Relaxed structures from a DFT study of Nb at the coincidence interface of Mo(001) with TiN(001)

They can include metastable forms and reference structures, such as a clean host or a free molecule. Learned potentials proposed many of the starting structures, and made any amorphous part.

A periodic cell (Mo73N36NbTi36), relaxed in r2SCAN with the first 26 atoms held:
146
Lattice="6.3013 6.3013 0 -6.3013 6.3013 0 -0.3913 -0.3913 23.6406" pbc="T T T"
Ti 0.128 2.231 19.224
N -2.032 6.373 19.151
Ti 2.118 4.221 19.257
N -4.114 4.291 19.339
Ti 0.077 6.375 19.267
Ti -2.03 8.482 19.267
Ti 2.101 8.51 19.252
Ti 0.106 10.506 19.252
Ti -2.035 4.213 19.351
N 0.045 4.298 19.352
N 4.235 4.281 19.358
N 2.178 6.338 19.358
Ti -4.191 6.37 19.351
Ti 4.269 6.372 19.354
N 0.043 8.448 19.354
N -4.107 8.45 19.352
N 0.029 0.049 19.465
N -2.054 2.132 19.465
Mo -3.588 4.816 21.495
Mo -0.289 4.812 21.5
Mo 2.977 5.08 21.509
Mo -3.592 8.115 21.5
Mo -0.277 8.128 21.508
Mo -0.518 1.585 21.584
Mo 3.044 7.966 21.555
Mo -0.438 11.449 21.555
Mo 0.066 2.174 0.986
Mo -3.09 5.321 0.974
Mo 0.053 5.324 0.967
Mo 3.192 5.3 0.975
Mo -3.084 8.462 0.97
Mo 0.046 8.456 0.969
Mo 3.189 8.472 0.991
Mo 0.062 11.599 0.99
Mo -1.524 3.748 2.519
Mo 1.63 3.742 2.512
Mo -4.666 6.888 2.518
Mo -1.521 6.89 2.502
Mo 1.621 6.888 2.52
Mo -1.524 10.033 2.52
Mo 1.627 10.039 2.528
Mo 4.776 6.888 2.567
Mo 0.052 2.169 4.107
Mo -3.099 5.316 4.127
Mo 0.051 5.325 4.12
Mo 3.201 5.314 4.125
Mo -3.091 8.467 4.121
Mo 0.052 8.465 4.13
Mo 3.194 8.467 4.129
Mo 0.052 11.608 4.128
Mo -1.534 3.752 5.658
Mo 1.636 3.754 5.658
Mo -4.669 6.884 5.654
Mo -1.527 6.89 5.684
Mo 1.63 6.89 5.688
Mo 4.764 6.882 5.676
Mo -1.526 10.046 5.688
Mo 1.628 10.044 5.689
Mo 0.047 2.173 7.171
Mo 0.049 8.467 7.248
Mo -3.101 5.321 7.282
Mo 3.203 5.314 7.273
Mo 0.051 5.357 7.274
Mo -3.058 8.474 7.269
Mo 3.164 8.468 7.273
Mo 0.047 11.579 7.27
Mo -1.395 3.618 8.729
Mo 1.502 3.623 8.734
Mo -4.811 7.032 8.685
Mo 4.898 7.02 8.738
Mo -1.609 6.813 8.857
Mo 1.726 6.793 8.863
Mo -1.615 10.135 8.863
Mo 1.712 10.132 8.851
Mo 0.076 8.454 9.994
Mo 0.068 2.145 10.547
Mo 0.054 5.709 10.642
Mo -2.707 8.496 10.616
Mo 2.819 8.47 10.634
Mo 0.028 11.228 10.614
Mo -2.118 4.334 11.01
Mo 2.277 4.406 10.995
Nb -4.004 6.22 10.95
Mo 4.117 6.243 11
Ti 0.059 8.465 12.553
N 0.059 6.352 12.834
N -2.051 8.464 12.825
N 2.171 8.461 12.847
N 0.056 10.572 12.842
N 0.06 2.153 12.899
Ti 0.056 0.111 12.983
Ti -1.982 2.153 12.991
Ti 2.106 2.165 12.987
Ti -4.199 4.197 13.016
Ti 0.068 4.198 12.992
N -2.037 4.256 13.03
N 2.163 4.266 13.027
N -4.138 6.357 13.015
Ti -1.978 6.419 13.004
Ti 2.103 6.422 13.013
N 4.256 6.359 13.031
Ti -1.986 10.509 13.007
Ti -4.147 6.361 15.048
N -2.043 6.357 15.045
Ti 0.062 6.388 15.048
Ti -2.013 8.465 15.046
N 0.061 8.463 15.037
N -2.052 2.158 15.094
Ti 0.062 2.158 15.125
N -4.137 4.263 15.074
Ti -2.036 4.252 15.052
N 0.059 4.272 15.082
Ti 2.155 4.254 15.067
N 4.26 4.265 15.069
N -6.241 6.349 15.092
N 2.164 6.361 15.074
Ti 4.267 6.366 15.068
N -4.127 8.458 15.079
Ti 2.132 8.463 15.074
Ti 0.06 10.534 15.072
Ti 0.043 0.056 17.247
Ti -2.046 2.142 17.248
N 0.058 2.159 17.192
N -2.043 4.249 17.21
Ti -4.126 4.278 17.179
Ti 0.04 4.282 17.199
N 2.16 4.261 17.186
Ti 4.262 4.287 17.198
N -4.154 6.36 17.212
Ti -2.048 6.356 17.184
N 0.066 6.365 17.183
Ti 2.184 6.363 17.197
N 4.263 6.365 17.228
Ti -4.122 8.441 17.197
Ti 0.047 8.45 17.204
N -2.039 8.47 17.181
N 2.16 8.463 17.185
N 0.06 10.562 17.184
Mo -1.914 6.495 22.943
Mo 1.24 3.346 22.987
Mo -1.911 3.369 23.023
Mo -5.039 6.498 23.023
Mo 1.221 6.499 22.985
Mo -1.908 9.63 22.986
Mo 1.231 9.638 22.996
Mo 4.382 6.489 23.173

A slab (Mo73N36NbTi36), relaxed in r2SCAN with the first 26 atoms held:
146
Lattice="6.3013 6.3013 0 -6.3013 6.3013 0 0 0 35.49" pbc="T T F"
Ti 0.128 2.231 12.841
N -2.032 6.373 12.768
Ti 2.118 4.221 12.874
Ti 0.077 6.375 12.884
Ti -2.03 8.482 12.884
Ti 2.101 8.51 12.869
Ti 0.106 10.506 12.869
Ti -2.035 4.213 12.968
N -4.114 4.291 12.956
N 0.045 4.298 12.969
N 4.235 4.281 12.975
N 2.178 6.338 12.975
Ti -4.191 6.37 12.968
Ti 4.269 6.372 12.971
N 0.043 8.448 12.971
N -4.107 8.45 12.969
N 0.029 0.049 13.082
N -2.054 2.132 13.082
Mo -3.588 4.816 15.112
Mo -0.289 4.812 15.117
Mo 2.977 5.08 15.126
Mo -3.592 8.115 15.117
Mo -0.277 8.128 15.126
Mo -0.518 1.585 15.201
Mo 3.044 7.966 15.172
Mo -0.438 11.449 15.172
N 0.052 2.156 6.526
N -2.043 4.259 6.495
N 2.16 4.264 6.509
N -4.146 6.362 6.495
N 0.057 6.362 6.499
N 4.257 6.362 6.512
N -2.044 8.463 6.498
N 2.162 8.458 6.517
N 0.053 10.567 6.518
Ti 0.056 0.059 6.684
Ti -2.044 2.161 6.684
Ti 2.157 2.159 6.675
Ti -4.143 4.262 6.677
Ti 0.054 4.263 6.675
Ti 4.256 4.261 6.679
Ti -2.045 6.361 6.652
Ti 2.158 6.36 6.679
Ti 0.056 8.46 6.673
N -2.045 6.361 8.646
N 0.056 0.06 8.691
N -2.043 2.16 8.691
Ti 0.06 2.164 8.718
N 2.158 2.157 8.674
N -4.142 4.264 8.68
Ti -2.045 4.257 8.668
N 0.053 4.262 8.674
Ti 2.15 4.254 8.69
N 4.259 4.261 8.679
Ti -4.149 6.361 8.668
Ti 0.061 6.362 8.677
N 2.157 6.362 8.679
Ti 4.259 6.363 8.692
Ti -2.043 8.465 8.676
N 0.055 8.46 8.669
Ti 2.152 8.468 8.702
Ti 0.062 10.557 8.701
Ti 0.039 0.058 10.831
Ti -2.046 2.143 10.833
N 0.057 2.162 10.809
N -2.043 4.249 10.832
Ti -4.121 4.285 10.791
Ti 0.038 4.279 10.782
N 2.155 4.259 10.808
Ti 4.254 4.294 10.809
Ti -2.057 6.348 10.799
N -4.156 6.362 10.831
N 0.064 6.363 10.81
Ti 2.19 6.358 10.807
Ti -4.126 8.443 10.781
N -2.042 8.47 10.811
Ti 0.046 8.452 10.769
N 2.158 8.463 10.813
N 0.058 10.563 10.813
N 4.263 6.367 10.853
Mo 1.241 3.347 16.613
Mo -1.914 6.491 16.563
Mo 1.223 6.498 16.612
Mo -1.907 9.628 16.61
Mo 1.231 9.637 16.624
Mo -1.91 3.366 16.651
Mo -5.04 6.496 16.652
Mo 4.382 6.487 16.805
Mo -3.482 4.924 18.234
Mo -0.34 4.93 18.23
Mo 2.8 4.906 18.233
Mo -3.477 8.067 18.231
Mo -0.345 8.061 18.227
Mo -0.329 11.2 18.25
Mo -0.327 1.778 18.258
Mo 2.793 8.077 18.25
Mo 1.237 3.343 19.792
Mo -1.914 3.35 19.801
Mo -5.057 6.491 19.799
Mo -1.914 6.494 19.768
Mo 1.229 6.491 19.794
Mo -1.917 9.636 19.788
Mo 1.236 9.642 19.805
Mo 4.387 6.492 19.852
Mo -0.339 1.768 21.392
Mo -3.489 4.916 21.382
Mo -0.339 4.919 21.382
Mo 2.809 4.916 21.384
Mo -3.488 8.067 21.383
Mo -0.344 8.066 21.376
Mo 2.811 8.068 21.393
Mo -0.338 11.216 21.391
Mo 1.236 3.345 22.942
Mo -5.067 6.489 22.944
Mo -1.917 3.339 22.952
Mo -1.913 6.491 22.95
Mo 1.237 6.496 22.972
Mo 4.384 6.493 22.968
Mo -1.913 9.644 22.954
Mo 1.236 9.638 22.974
Mo -0.355 1.767 24.525
Mo -3.489 4.903 24.525
Mo -0.344 4.934 24.526
Mo 2.809 4.928 24.522
Mo -3.465 8.066 24.527
Mo -0.335 8.065 24.511
Mo 2.8 8.068 24.547
Mo -0.343 11.202 24.527
Mo -1.917 3.344 26.12
Mo 1.245 3.351 26.064
Mo -5.056 6.481 26.064
Mo -1.898 6.503 26.141
Mo 4.383 6.49 26.121
Mo -1.895 9.629 26.139
Mo 1.225 6.5 26.165
Mo 1.226 9.634 26.167
Mo -0.459 8.063 27.517
Mo -0.246 1.769 27.642
Mo -0.278 4.816 27.599
Mo 2.724 4.833 27.588
Mo -3.575 4.991 27.588
Mo -3.573 8.067 27.65
Mo -0.279 11.327 27.601
Nb 2.996 8.07 27.675
Mo 1.232 3.364 28.993
Mo -5.068 6.471 28.991

A slab (Mo73N36NbTi36), relaxed in r2SCAN with the first 26 atoms held:
146
Lattice="6.3013 6.3013 0 -6.3013 6.3013 0 0 0 35.49" pbc="T T F"
Ti 0.128 2.231 12.841
N -2.032 6.373 12.768
Ti 2.118 4.221 12.874
Ti 0.077 6.375 12.884
Ti -2.03 8.482 12.884
Ti 2.101 8.51 12.869
Ti 0.106 10.506 12.869
Ti -2.035 4.213 12.968
N -4.114 4.291 12.956
N 0.045 4.298 12.969
N 4.235 4.281 12.975
N 2.178 6.338 12.975
Ti -4.191 6.37 12.968
Ti 4.269 6.372 12.971
N 0.043 8.448 12.971
N -4.107 8.45 12.969
N 0.029 0.049 13.082
N -2.054 2.132 13.082
Mo -3.588 4.816 15.112
Mo -0.289 4.812 15.117
Mo 2.977 5.08 15.126
Mo -3.592 8.115 15.117
Mo -0.277 8.128 15.126
Mo -0.518 1.585 15.201
Mo 3.044 7.966 15.172
Mo -0.438 11.449 15.172
N 0.052 2.156 6.527
N -2.043 4.259 6.495
N 2.161 4.264 6.509
N -4.146 6.362 6.495
N 0.057 6.361 6.499
N 4.258 6.361 6.512
N -2.044 8.463 6.499
N 2.162 8.458 6.517
N 0.053 10.567 6.518
Ti 0.055 0.059 6.685
Ti -2.045 2.161 6.684
Ti 2.158 2.158 6.675
Ti -4.143 4.263 6.677
Ti 0.055 4.262 6.675
Ti 4.256 4.261 6.679
Ti -2.044 6.36 6.653
Ti 2.158 6.361 6.679
Ti 0.055 8.46 6.673
N -2.045 6.36 8.646
N 0.056 0.06 8.691
N -2.043 2.16 8.691
Ti 0.06 2.164 8.718
N -4.142 4.264 8.681
Ti -2.045 4.257 8.668
N 0.053 4.262 8.674
Ti 2.15 4.254 8.691
N 4.258 4.261 8.679
Ti -4.149 6.361 8.668
Ti 0.061 6.362 8.677
N 2.158 6.362 8.679
Ti 4.259 6.363 8.692
N -4.143 8.458 8.674
Ti -2.043 8.465 8.676
N 0.055 8.46 8.669
Ti 2.152 8.468 8.702
Ti 0.062 10.556 8.701
Ti 0.039 0.058 10.831
Ti -2.046 2.143 10.833
N 0.057 2.161 10.809
N -2.043 4.249 10.832
Ti -4.121 4.285 10.791
Ti 0.038 4.279 10.782
N 2.155 4.259 10.808
Ti 4.254 4.294 10.809
Ti -2.057 6.348 10.798
N -4.156 6.362 10.831
N 0.064 6.363 10.81
Ti 2.19 6.358 10.807
Ti -4.126 8.443 10.782
N -2.042 8.47 10.811
Ti 0.046 8.452 10.769
N 2.159 8.463 10.813
N 0.058 10.563 10.813
N 4.263 6.367 10.853
Mo 1.243 3.347 16.613
Mo -1.912 6.491 16.563
Mo 1.225 6.498 16.613
Mo -1.906 9.627 16.61
Mo 1.233 9.636 16.625
Mo -1.909 3.365 16.652
Mo -5.039 6.495 16.651
Mo 4.384 6.487 16.806
Mo -3.481 4.923 18.235
Mo -0.338 4.93 18.23
Mo 2.801 4.905 18.234
Mo -3.475 8.067 18.232
Mo -0.343 8.06 18.228
Mo 2.795 8.077 18.247
Mo -0.326 1.778 18.261
Mo -0.327 11.2 18.25
Mo 1.24 3.342 19.792
Mo -1.91 3.35 19.803
Mo -5.055 6.491 19.799
Mo -1.912 6.493 19.769
Mo 1.232 6.489 19.796
Mo -1.915 9.635 19.788
Mo 1.238 9.642 19.806
Mo 4.391 6.491 19.854
Mo -0.337 1.767 21.399
Mo -3.487 4.917 21.385
Mo -0.337 4.917 21.381
Mo 2.811 4.913 21.388
Mo -3.488 8.066 21.384
Mo -0.342 8.065 21.375
Mo 2.814 8.067 21.384
Mo -0.336 11.216 21.391
Mo 1.237 3.342 22.941
Mo -5.065 6.49 22.942
Mo -1.913 6.491 22.948
Mo -1.911 3.339 22.959
Mo 1.24 6.493 22.975
Mo 4.391 6.491 22.975
Mo -1.913 9.642 22.953
Mo 1.239 9.64 22.978
Mo -3.485 4.902 24.534
Mo -0.342 4.932 24.53
Mo 2.813 4.927 24.532
Mo -3.468 8.064 24.527
Mo -0.329 8.065 24.508
Mo 2.806 8.067 24.509
Mo -0.34 11.202 24.53
Mo -0.359 1.766 24.55
Mo -1.935 3.34 26.142
Mo 1.239 3.352 26.072
Mo -5.062 6.477 26.071
Mo -1.891 6.499 26.13
Mo 4.366 6.49 26.143
Mo -1.888 9.631 26.128
Mo 1.238 6.511 26.169
Mo 1.239 9.621 26.171
Mo -0.505 8.062 27.531
Mo 2.864 8.069 27.506
Mo -0.235 4.849 27.595
Mo 2.761 4.811 27.612
Mo -3.536 5.009 27.613
Mo -0.234 11.289 27.597
Mo -3.573 8.065 27.652
Nb -0.303 1.766 27.759
Mo 1.327 3.41 29.017
Mo -4.972 6.419 29.015

A slab (Mo73N36NbTi36), relaxed in r2SCAN with the first 26 atoms held:
146
Lattice="6.3013 6.3013 0 -6.3013 6.3013 0 0 0 35.49" pbc="T T F"
Ti 0.128 2.231 12.841
N -2.032 6.373 12.768
Ti 2.118 4.221 12.874
Ti 0.077 6.375 12.884
Ti -2.03 8.482 12.884
Ti 2.101 8.51 12.869
Ti 0.106 10.506 12.869
Ti -2.035 4.213 12.968
N -4.114 4.291 12.956
N 0.045 4.298 12.969
N 4.235 4.281 12.975
N 2.178 6.338 12.975
Ti -4.191 6.37 12.968
Ti 4.269 6.372 12.971
N 0.043 8.448 12.971
N -4.107 8.45 12.969
N 0.029 0.049 13.082
N -2.054 2.132 13.082
Mo -3.588 4.816 15.112
Mo -0.289 4.812 15.117
Mo 2.977 5.08 15.126
Mo -3.592 8.115 15.117
Mo -0.277 8.128 15.126
Mo -0.518 1.585 15.201
Mo 3.044 7.966 15.172
Mo -0.438 11.449 15.172
N 0.052 2.156 6.526
N -2.043 4.259 6.495
N 2.16 4.264 6.509
N -4.146 6.362 6.495
N 0.057 6.362 6.499
N 4.258 6.361 6.512
N -2.044 8.463 6.499
N 2.162 8.458 6.517
N 0.053 10.567 6.518
Ti 0.056 0.059 6.685
Ti -2.045 2.161 6.684
Ti 2.158 2.158 6.675
Ti -4.143 4.263 6.677
Ti 0.055 4.262 6.675
Ti 4.256 4.261 6.679
Ti -2.044 6.361 6.652
Ti 2.158 6.36 6.679
Ti 0.055 8.46 6.673
N -2.045 6.361 8.646
N 0.056 0.06 8.691
N -2.043 2.16 8.691
Ti 0.06 2.164 8.718
N 2.158 2.157 8.674
N -4.142 4.264 8.68
Ti -2.045 4.257 8.668
N 0.053 4.262 8.674
Ti 2.15 4.254 8.69
N 4.259 4.261 8.679
Ti -4.149 6.361 8.668
Ti 0.061 6.362 8.677
N 2.158 6.363 8.679
Ti 4.259 6.363 8.692
Ti -2.043 8.465 8.676
N 0.055 8.46 8.669
Ti 2.152 8.468 8.702
Ti 0.062 10.557 8.701
Ti 0.039 0.058 10.831
Ti -2.046 2.143 10.833
N 0.057 2.162 10.809
N -2.043 4.249 10.832
Ti -4.121 4.285 10.791
Ti 0.038 4.279 10.782
N 2.155 4.259 10.808
Ti 4.254 4.294 10.809
Ti -2.057 6.348 10.798
N -4.156 6.362 10.831
N 0.064 6.363 10.81
Ti 2.19 6.358 10.807
Ti -4.126 8.443 10.782
N -2.042 8.47 10.811
Ti 0.046 8.452 10.769
N 2.158 8.463 10.813
N 0.058 10.563 10.813
N 4.263 6.367 10.853
Mo 1.242 3.348 16.613
Mo -1.912 6.491 16.564
Mo 1.225 6.499 16.613
Mo -1.906 9.628 16.609
Mo 1.232 9.637 16.624
Mo -1.909 3.366 16.652
Mo -5.039 6.496 16.65
Mo 4.384 6.487 16.805
Mo -3.48 4.924 18.234
Mo -0.338 4.93 18.229
Mo 2.801 4.906 18.233
Mo -3.475 8.067 18.232
Mo -0.343 8.061 18.228
Mo 2.795 8.078 18.247
Mo -0.325 1.779 18.258
Mo -0.327 11.201 18.253
Mo 1.241 3.344 19.792
Mo -1.911 3.352 19.804
Mo -5.055 6.493 19.798
Mo -1.912 6.495 19.768
Mo 1.232 6.492 19.795
Mo -1.914 9.638 19.786
Mo 1.238 9.645 19.804
Mo 4.391 6.492 19.852
Mo -0.336 1.768 21.393
Mo -3.488 4.919 21.383
Mo -0.338 4.92 21.379
Mo 2.812 4.916 21.383
Mo -3.488 8.067 21.388
Mo -0.342 8.068 21.375
Mo 2.814 8.07 21.387
Mo -0.335 11.217 21.396
Mo 1.24 3.346 22.941
Mo -5.062 6.493 22.942
Mo -1.912 6.493 22.949
Mo -1.909 9.647 22.948
Mo -1.914 3.341 22.96
Mo 1.241 6.499 22.971
Mo 4.392 6.493 22.969
Mo 1.238 9.645 22.974
Mo -0.356 1.769 24.529
Mo -3.485 4.903 24.532
Mo -0.344 4.934 24.522
Mo 2.813 4.929 24.522
Mo -3.471 8.063 24.534
Mo -0.33 8.069 24.508
Mo 2.802 8.072 24.518
Mo -0.339 11.201 24.553
Mo -1.931 3.336 26.14
Mo 1.238 3.355 26.063
Mo -5.059 6.488 26.073
Mo -1.893 6.502 26.135
Mo 4.367 6.51 26.129
Mo -1.892 9.635 26.13
Mo 1.233 6.511 26.16
Mo 1.246 9.622 26.171
Mo -0.442 8.035 27.513
Mo 2.949 8.053 27.526
Mo -0.285 4.828 27.591
Mo 2.713 4.846 27.584
Mo -3.567 5.03 27.597
Mo -0.238 1.773 27.651
Mo -3.556 8.09 27.658
Nb -0.323 11.274 27.735
Mo 1.218 3.395 28.992
Mo -4.974 6.554 29.015

A slab (Mo74N36NbTi36), relaxed in r2SCAN with the first 26 atoms held:
147
Lattice="6.3013 6.3013 0 -6.3013 6.3013 0 0 0 35.49" pbc="T T F"
Ti 0.128 2.231 12.841
N -2.032 6.373 12.768
Ti 2.118 4.221 12.874
Ti 0.077 6.375 12.884
Ti -2.03 8.482 12.884
Ti 2.101 8.51 12.869
Ti 0.106 10.506 12.869
Ti -2.035 4.213 12.968
N -4.114 4.291 12.956
N 0.045 4.298 12.969
N 4.235 4.281 12.975
N 2.178 6.338 12.975
Ti -4.191 6.37 12.968
Ti 4.269 6.372 12.971
N 0.043 8.448 12.971
N -4.107 8.45 12.969
N 0.029 0.049 13.082
N -2.054 2.132 13.082
Mo -3.588 4.816 15.112
Mo -0.289 4.812 15.117
Mo 2.977 5.08 15.126
Mo -3.592 8.115 15.117
Mo -0.277 8.128 15.126
Mo -0.518 1.585 15.201
Mo 3.044 7.966 15.172
Mo -0.438 11.449 15.172
Nb 0.046 2.15 4.703
N -2.069 4.285 6.537
N 2.184 4.288 6.549
N -4.121 6.337 6.536
N 4.232 6.336 6.55
N 0.058 6.365 6.491
N -2.04 8.463 6.491
N 2.153 8.458 6.507
N 0.053 10.558 6.507
Ti -2.084 2.154 6.567
N 0.055 2.159 6.644
Ti 0.053 4.3 6.57
Ti -6.253 6.321 6.567
Ti -4.107 8.458 6.57
Ti -4.143 4.262 6.681
Ti 4.252 4.259 6.684
Ti -2.045 6.361 6.66
Ti 2.156 6.357 6.684
Ti 0.056 8.461 6.679
Ti 0.052 2.156 8.61
N -2.05 6.356 8.649
N -2.049 2.16 8.681
Ti -2.029 4.24 8.673
Ti 2.134 4.238 8.694
N -4.139 4.267 8.678
N 0.054 4.265 8.665
N 4.254 4.265 8.68
N -6.245 6.356 8.681
Ti -4.166 6.377 8.674
Ti 0.059 6.363 8.681
N 2.161 6.358 8.68
Ti 4.275 6.379 8.695
N -4.141 8.459 8.665
Ti -2.042 8.464 8.681
N 0.058 8.464 8.669
Ti 2.159 8.465 8.704
Ti 0.059 10.564 8.703
N 0.057 2.161 10.784
N -2.044 4.249 10.83
Ti -4.121 4.284 10.786
Ti 0.036 4.268 10.812
N 2.157 4.26 10.807
Ti 4.255 4.295 10.806
Ti -2.056 6.35 10.797
N -4.156 6.361 10.83
N 0.065 6.356 10.808
Ti 2.19 6.359 10.806
Ti -4.137 8.442 10.81
N -2.05 8.471 10.809
Ti 0.046 8.451 10.757
N 2.165 8.463 10.81
N 0.058 10.57 10.81
Ti 0.038 0.071 10.871
Ti -2.033 2.142 10.871
N 4.263 6.367 10.853
Mo 1.241 3.346 16.616
Mo -1.914 6.49 16.564
Mo 1.223 6.498 16.613
Mo -1.907 9.627 16.61
Mo 1.231 9.637 16.624
Mo -1.911 3.364 16.653
Mo -5.041 6.495 16.652
Mo 4.381 6.485 16.804
Mo -3.481 4.924 18.234
Mo -0.339 4.931 18.23
Mo 2.801 4.906 18.232
Mo -3.475 8.067 18.231
Mo -0.344 8.061 18.227
Mo 2.794 8.078 18.247
Mo -0.326 1.779 18.258
Mo -0.328 11.2 18.251
Mo 1.239 3.343 19.794
Mo -1.912 3.351 19.804
Mo -5.055 6.492 19.8
Mo -1.913 6.494 19.77
Mo 1.23 6.491 19.797
Mo -1.916 9.636 19.788
Mo 1.237 9.643 19.807
Mo 4.389 6.492 19.853
Mo -0.336 1.769 21.393
Mo -3.487 4.918 21.382
Mo -0.337 4.92 21.38
Mo 2.811 4.916 21.384
Mo -3.486 8.068 21.383
Mo -0.341 8.067 21.375
Mo 2.814 8.069 21.384
Mo -0.336 11.217 21.39
Mo 1.238 3.345 22.943
Mo -5.064 6.492 22.945
Mo -1.914 3.342 22.96
Mo -1.912 6.492 22.95
Mo 1.239 6.496 22.977
Mo 4.388 6.492 22.975
Mo -1.912 9.644 22.954
Mo 1.237 9.641 22.979
Mo -0.358 1.769 24.528
Mo -3.484 4.903 24.528
Mo -0.342 4.936 24.527
Mo 2.814 4.931 24.525
Mo -3.464 8.067 24.528
Mo -0.328 8.068 24.511
Mo 2.802 8.069 24.512
Mo -0.34 11.203 24.527
Mo -1.934 3.334 26.143
Mo 1.239 3.354 26.066
Mo -5.063 6.482 26.065
Mo -1.893 6.503 26.139
Mo 4.366 6.503 26.144
Mo -1.89 9.634 26.137
Mo 1.237 6.511 26.176
Mo 1.238 9.626 26.178
Mo -0.467 8.068 27.526
Mo 2.931 8.069 27.524
Mo -0.247 1.771 27.649
Mo -0.27 4.829 27.593
Mo 2.742 4.816 27.594
Mo -3.555 5.013 27.595
Mo -3.573 8.067 27.648
Mo -0.269 11.316 27.596
Mo 1.236 3.359 28.992
Mo -5.062 6.48 28.99

A slab (Mo74N36NbTi36), relaxed in r2SCAN with the first 26 atoms held:
147
Lattice="6.3013 6.3013 0 -6.3013 6.3013 0 0 0 35.49" pbc="T T F"
Ti 0.128 2.231 12.841
N -2.032 6.373 12.768
Ti 2.118 4.221 12.874
Ti 0.077 6.375 12.884
Ti -2.03 8.482 12.884
Ti 2.101 8.51 12.869
Ti 0.106 10.506 12.869
Ti -2.035 4.213 12.968
N -4.114 4.291 12.956
N 0.045 4.298 12.969
N 4.235 4.281 12.975
N 2.178 6.338 12.975
Ti -4.191 6.37 12.968
Ti 4.269 6.372 12.971
N 0.043 8.448 12.971
N -4.107 8.45 12.969
N 0.029 0.049 13.082
N -2.054 2.132 13.082
Mo -3.588 4.816 15.112
Mo -0.289 4.812 15.117
Mo 2.977 5.08 15.126
Mo -3.592 8.115 15.117
Mo -0.277 8.128 15.126
Mo -0.518 1.585 15.201
Mo 3.044 7.966 15.172
Mo -0.438 11.449 15.172
N 0.052 2.156 6.527
N -2.043 4.259 6.495
N 2.16 4.265 6.51
N -4.146 6.363 6.495
N 0.057 6.362 6.499
N 4.257 6.362 6.512
N -2.044 8.463 6.499
N 2.162 8.459 6.517
N 0.053 10.567 6.518
Ti 0.056 0.06 6.685
Ti -2.044 2.161 6.684
Ti 2.157 2.159 6.676
Ti -4.143 4.262 6.678
Ti 0.054 4.263 6.676
Ti 4.257 4.26 6.679
Ti -2.045 6.362 6.653
Ti 2.159 6.36 6.679
Ti 0.056 8.46 6.673
N -2.045 6.361 8.646
N 0.056 0.061 8.691
N -2.043 2.16 8.691
Ti 0.06 2.165 8.718
N 2.158 2.157 8.674
N -4.142 4.264 8.68
Ti -2.045 4.257 8.668
N 0.053 4.263 8.674
Ti 2.15 4.254 8.691
N 4.259 4.261 8.679
Ti -4.149 6.361 8.668
Ti 0.061 6.362 8.677
N 2.158 6.363 8.679
Ti 4.259 6.363 8.692
Ti -2.043 8.466 8.677
N 0.055 8.46 8.669
Ti 2.152 8.468 8.702
Ti 0.063 10.557 8.702
Ti 0.04 0.058 10.832
Ti -2.046 2.144 10.834
N 0.057 2.162 10.809
N -2.043 4.249 10.832
Ti -4.121 4.285 10.791
Ti 0.038 4.279 10.782
N 2.156 4.259 10.808
Ti 4.254 4.294 10.809
Ti -2.058 6.348 10.799
N -4.156 6.362 10.831
N 0.064 6.363 10.811
Ti 2.19 6.358 10.807
Ti -4.126 8.443 10.781
N -2.042 8.47 10.811
Ti 0.047 8.452 10.77
N 2.159 8.463 10.813
N 0.058 10.563 10.813
N 4.263 6.367 10.853
Mo 1.243 3.347 16.613
Mo -1.908 3.367 16.648
Mo -1.913 6.492 16.564
Mo 1.225 6.5 16.609
Mo -1.905 9.629 16.606
Mo 1.233 9.638 16.624
Mo -5.04 6.497 16.651
Mo 4.384 6.488 16.805
Mo -3.479 4.927 18.234
Mo -0.336 4.932 18.231
Mo 2.804 4.908 18.235
Mo -3.473 8.069 18.231
Mo -0.341 8.064 18.229
Mo 2.799 8.081 18.249
Mo -0.323 1.78 18.257
Mo -0.325 11.204 18.25
Mo 1.242 3.347 19.794
Mo -1.909 3.355 19.797
Mo -5.051 6.495 19.8
Mo -1.908 6.498 19.767
Mo 1.234 6.494 19.787
Mo -1.912 9.64 19.782
Mo 1.241 9.646 19.804
Mo 4.392 6.496 19.854
Mo -0.333 1.773 21.396
Mo -3.48 4.92 21.382
Mo -0.333 4.923 21.386
Mo 2.816 4.918 21.39
Mo -3.481 8.072 21.387
Mo -0.337 8.071 21.378
Mo 2.817 8.073 21.389
Mo -0.334 11.22 21.391
Mo -1.904 3.346 22.944
Mo -5.06 6.497 22.949
Mo 1.244 6.499 22.948
Mo -1.912 9.649 22.939
Mo 1.243 3.348 22.952
Mo -1.908 6.497 22.951
Mo 4.393 6.497 22.978
Mo 1.243 9.648 22.973
Mo -0.347 1.775 24.535
Mo -3.477 4.911 24.526
Mo -0.345 4.925 24.533
Mo 2.829 4.921 24.532
Mo -3.464 8.074 24.536
Mo -0.335 8.08 24.52
Mo 2.819 8.081 24.522
Mo -0.336 11.211 24.527
Mo -1.919 3.349 26.131
Mo 1.244 3.346 26.087
Mo -5.057 6.486 26.065
Mo -1.91 6.499 26.141
Mo 1.244 6.508 26.086
Mo 4.398 6.499 26.149
Mo -1.896 9.648 26.13
Mo 1.243 9.65 26.157
Mo -3.496 4.966 27.584
Mo -0.343 8.035 27.572
Mo 2.813 8.025 27.572
Mo -0.305 11.274 27.584
Mo -0.27 1.773 27.667
Mo -0.285 4.91 27.661
Mo 2.769 4.902 27.663
Mo -3.539 8.068 27.665
Mo 1.244 3.348 29
Mo -5.054 6.519 28.951
Nb 1.237 6.473 29.046
